Relaxed structures: amorphous Nb52Ti48 oxide

A learned potential made each cell by melting and quenching, and DFT then relaxed it at 0 K.

A cell of the glass, with its volume free (Nb16O70Ti15), relaxed in r2SCAN+rVV10:
101
Lattice="11.0132 0 0 0 11.0132 0 0 0 11.0132" pbc="T T T"
O 7.643 2.356 0.086
Ti 1.704 6.633 0.101
Nb 3.535 1.242 0.21
O 10.403 2.358 0.205
O 2.572 4.908 0.238
O 1.75 1.738 0.39
Ti 0.905 3.487 0.36
O 3.994 10.4 0.405
O 2.827 7.878 0.664
Nb 9.703 6.226 0.893
O 8.455 7.617 0.863
O 5.037 6.045 1.032
O 8.184 10.544 1.008
O 8.763 4.533 1.218
O 6.114 8.681 1.201
Nb 4.325 8.881 1.509
Nb 7.85 1.434 1.668
O 0.483 6.731 1.707
O 6.131 0.908 2.031
Nb 7.957 9.057 2.01
O 3.761 1.541 2.075
O 0.965 3.726 2.125
O 4.876 3.875 2.212
Ti 4.953 5.657 2.836
O 9.74 8.825 2.804
O 9.279 0.868 2.882
O 7.41 2.885 2.913
O 9.399 6.115 2.899
O 4.198 7.45 2.923
O 4.291 10.014 3.039
Nb 5.13 2.261 3.167
Ti 8.559 4.411 3.353
O 6.739 5.475 3.402
O 2.913 5.307 3.503
Nb 10.961 7.516 3.518
O 6.927 9.325 3.666
O 10.014 3.308 3.806
Nb 1.371 4.365 3.853
O 1.664 8.075 3.866
O 0.913 0.875 4.14
Ti 10.209 1.474 4.262
O 3.652 2.262 4.403
O 0.355 5.735 4.413
O 5.876 0.901 4.633
Ti 3.272 7.249 4.629
Nb 5.39 9.944 4.629
O 4.787 5.997 4.873
O 5.743 3.484 5.018
Ti 2.353 1.269 5.182
O 8.257 4.536 5.216
O 10.109 7.806 5.226
Ti 6.404 5.38 5.348
O 4.299 8.539 5.297
O 1.516 3.228 5.353
O 3.475 10.905 5.716
O 9.527 0.676 5.766
O 7.349 6.982 5.782
Ti 5.94 2.052 6.109
O 2.361 6.663 6.19
O 6.188 10.011 6.375
Nb 8.956 7.455 6.58
O 7.622 2.198 6.765
O 10.413 3.214 6.776
O 1.955 1.427 7.045
O 8.462 9.19 7.043
Nb 8.678 3.774 7.056
O 6.614 4.827 7.265
O 4.806 1.51 7.391
Nb 1.293 3.278 7.439
O 2.987 4.14 7.415
Ti 9.298 10.988 7.434
O 9.218 5.701 7.474
O 4.648 6.758 7.467
O 10.825 10.045 7.614
Nb 3.561 0.045 7.782
Nb 2.901 6.03 7.842
O 10.507 7.649 8.017
O 2.315 9.514 8.027
O 0.806 5.128 8.052
Nb 6.632 9.446 8.13
Ti 5.93 5.978 8.539
O 9.947 1.139 8.717
O 6.895 7.592 8.669
O 4.902 9.967 8.657
O 7.713 10.767 8.735
O 8.717 3.566 8.908
Nb 0.746 8.999 8.881
Ti 10.478 6.058 9.001
O 1.029 2.762 9.248
O 2.048 7.126 9.203
O 2.993 0.821 9.339
O 4.226 5.442 9.368
Ti 0.142 1.22 10.002
O 6.399 4.793 10.132
O 8.925 5.821 10.084
O 0.515 10.342 10.155
O 10.992 7.477 10.4
Ti 8.004 4.076 10.492
O 0.139 5.094 10.727
O 4.524 2.753 10.767
Ti 4.499 4.645 11.011
